Relaxed structures: P4/mmm NbIr(101) on Fm-3m CaO(100)

5 cells of NbIr(101) on 6 of CaO(100), with [10-1] along [001]; the film is strained by +0.8% and −0.1% in the plane and −0.3% along its normal. The learned potential PET-MAD placed the film on the substrate, for up to three pairs of terminations. DFT then relaxed up to 6 Å on each side of the interface, with the rest of the substrate held and the rest of the film rigid, and the same atoms of each slab alone.

The interface (48 Ca, 30 Ir, 30 Nb and 48 O atoms), relaxed in r2SCAN+rVV10:
156
Lattice="3.3892 3.3892 0 -10.1675 10.1675 0 0 0 44.8" pbc="T T F"
O -0.001 3.386 6.798
Ca -1.694 5.081 6.767
Ca 1.695 5.081 6.767
O -3.39 6.775 6.798
O -0.001 6.775 6.798
Ca -5.083 8.47 6.767
Ca -1.694 8.47 6.767
O -6.779 10.165 6.798
O -3.39 10.165 6.798
Ca -8.472 11.859 6.767
Ca -5.083 11.859 6.767
O -6.779 13.554 6.798
Ca 0.001 -0.001 9.133
O 1.694 1.694 9.143
Ca -3.388 3.388 9.133
Ca 0.001 3.388 9.133
O -1.695 5.084 9.143
O 1.694 5.084 9.143
Ca -6.778 6.777 9.133
Ca -3.389 6.777 9.133
O -5.085 8.473 9.143
O -1.695 8.473 9.143
Ca -6.778 10.166 9.133
O -5.085 11.862 9.143
O 0 0 11.525
Ca -1.695 1.695 11.525
Ca 1.695 1.695 11.525
O -3.389 3.389 11.525
O 0 3.389 11.525
Ca -5.084 5.084 11.525
Ca -1.695 5.084 11.525
O -6.778 6.778 11.525
O -3.389 6.778 11.525
Ca -8.473 8.473 11.525
Ca -5.084 8.473 11.525
O -6.778 10.167 11.525
Ca 0 0 13.921
O -1.695 1.695 13.921
O 1.695 1.695 13.921
Ca -3.389 3.389 13.921
Ca 0 3.389 13.921
O -5.084 5.084 13.921
O -1.695 5.084 13.921
Ca -6.778 6.778 13.921
Ca -3.389 6.778 13.921
O -8.473 8.473 13.921
O -5.084 8.473 13.921
Ca -6.778 10.167 13.921
O 0 0 16.318
Ca -1.695 1.695 16.318
Ca 1.695 1.695 16.318
O -3.389 3.389 16.318
O 0 3.389 16.318
Ca -5.084 5.084 16.318
Ca -1.695 5.084 16.318
O -6.778 6.778 16.318
O -3.389 6.778 16.318
Ca -8.473 8.473 16.318
Ca -5.084 8.473 16.318
O -6.778 10.167 16.318
Ca 0 0 18.714
O -1.695 1.695 18.714
O 1.695 1.695 18.714
Ca -3.389 3.389 18.714
Ca 0 3.389 18.714
O -5.084 5.084 18.714
O -1.695 5.084 18.714
Ca -6.778 6.778 18.714
Ca -3.389 6.778 18.714
O -8.473 8.473 18.714
O -5.084 8.473 18.714
Ca -6.778 10.167 18.714
Ca -1.705 1.709 21.089
Ca 1.692 1.7 21.059
O -3.388 3.39 21.063
O 0.037 3.356 21.093
Ca -5.069 5.073 21.089
Ca -1.693 5.085 21.099
O -6.783 6.786 21.141
O -3.421 6.815 21.092
Ca -8.47 8.475 21.138
Ca -5.077 8.47 21.058
O -10.159 10.162 21.141
O -6.775 10.17 21.187
O -1.68 1.689 23.298
O -5.088 5.096 23.298
O -8.466 8.477 23.344
Ca -0.057 3.453 23.425
Ca -3.324 6.72 23.423
O -1.693 5.086 23.451
Ca -6.771 10.173 23.57
Ca -0.035 0.043 23.683
Ca -3.386 3.391 23.671
Ca -6.734 6.742 23.685
O 1.612 1.784 24.033
O -4.988 8.384 24.035
Nb 1.449 1.953 26.067
Nb -4.811 8.213 26.067
Ir -1.329 1.347 26.64
Nb -0.622 4.016 26.555
Ir -5.411 5.428 26.638
Nb -2.742 6.136 26.55
Ir -7.44 7.452 26.692
Ir -9.473 9.486 26.691
Nb -6.776 10.153 26.672
Ir -3.37 3.388 26.763
Ir 0.344 2.993 28.683
Ir -1.706 5.053 28.743
Ir -3.766 7.103 28.68
Ir -5.733 9.079 28.746
Ir -7.848 11.193 28.746
Nb 3.034 3.689 28.875
Nb 1.04 5.723 28.938
Nb -1.037 7.799 28.936
Nb -3.069 9.793 28.876
Nb -8.461 8.465 28.959
Ir -0.851 1.84 31.132
Nb 1.86 2.518 31.132
Ir -2.885 3.873 31.132
Nb -0.174 4.551 31.132
Ir -4.918 5.907 31.132
Nb -2.207 6.585 31.132
Ir -6.952 7.94 31.132
Nb -4.241 8.618 31.132
Ir -8.986 9.974 31.132
Nb -6.274 10.652 31.132
Nb 0.661 1.319 33.418
Nb -1.372 3.353 33.418
Ir 1.339 4.03 33.418
Nb -3.406 5.386 33.418
Ir -0.694 6.064 33.418
Nb -5.439 7.42 33.418
Ir -2.728 8.097 33.418
Nb -7.473 9.453 33.418
Ir -4.761 10.131 33.418
Ir -6.795 12.165 33.418
Nb 2.867 3.516 35.629
Nb 0.833 5.549 35.629
Nb -1.2 7.583 35.629
Nb -3.234 9.617 35.629
Nb -5.267 11.65 35.629
Ir 0.181 2.865 35.857
Ir -1.853 4.899 35.857
Ir -3.886 6.932 35.857
Ir -5.92 8.966 35.857
Ir -7.954 10.999 35.857
Ir 1.831 4.52 37.877
Ir -0.203 6.553 37.877
Ir -2.236 8.587 37.877
Ir -4.27 10.62 37.877
Ir -6.303 12.654 37.877
Nb 1.151 1.806 38.069
Nb -0.882 3.84 38.069
Nb -2.916 5.873 38.069
Nb -4.949 7.907 38.069
Nb -6.983 9.94 38.069

The strained slab of P4/mmm NbIr(101) alone (30 Ir and 30 Nb atoms), relaxed in r2SCAN+rVV10:
60
Lattice="3.3892 3.3892 0 -10.1675 10.1675 0 0 0 25.6" pbc="T T F"
Nb 1.368 2.024 6.959
Nb -0.665 4.058 6.959
Nb -2.699 6.091 6.959
Nb -4.732 8.125 6.959
Nb -6.766 10.158 6.959
Ir -1.335 1.353 7.239
Ir -3.368 3.387 7.239
Ir -5.402 5.42 7.239
Ir -7.435 7.454 7.239
Ir -9.469 9.488 7.239
Ir 0.329 3.018 9.225
Ir -1.704 5.051 9.225
Ir -3.738 7.085 9.225
Ir -5.771 9.118 9.225
Ir -7.805 11.152 9.225
Nb 3.045 3.701 9.449
Nb 1.012 5.734 9.448
Nb -1.022 7.768 9.448
Nb -3.055 9.801 9.449
Nb -5.089 11.835 9.448
Ir -0.849 1.84 11.656
Nb 1.863 2.517 11.656
Ir -2.882 3.873 11.656
Nb -0.171 4.551 11.656
Ir -4.916 5.907 11.656
Nb -2.204 6.584 11.656
Ir -6.949 7.94 11.656
Nb -4.238 8.618 11.656
Ir -8.983 9.974 11.656
Nb -6.271 10.652 11.656
Nb 0.664 1.319 13.943
Nb -1.369 3.352 13.943
Ir 1.342 4.03 13.943
Nb -3.403 5.386 13.943
Ir -0.691 6.064 13.943
Nb -5.436 7.42 13.943
Ir -2.725 8.097 13.943
Nb -7.47 9.453 13.943
Ir -4.759 10.131 13.943
Ir -6.792 12.164 13.943
Nb 2.869 3.516 16.154
Nb 0.836 5.549 16.154
Nb -1.197 7.583 16.154
Nb -3.231 9.616 16.154
Nb -5.265 11.65 16.154
Ir 0.183 2.865 16.382
Ir -1.85 4.899 16.382
Ir -3.884 6.932 16.382
Ir -5.917 8.966 16.382
Ir -7.951 10.999 16.382
Ir 1.833 4.52 18.402
Ir -0.2 6.553 18.402
Ir -2.234 8.587 18.402
Ir -4.267 10.62 18.402
Ir -6.301 12.654 18.402
Nb 1.154 1.806 18.593
Nb -0.879 3.839 18.593
Nb -2.913 5.873 18.593
Nb -4.946 7.906 18.593
Nb -6.98 9.94 18.593
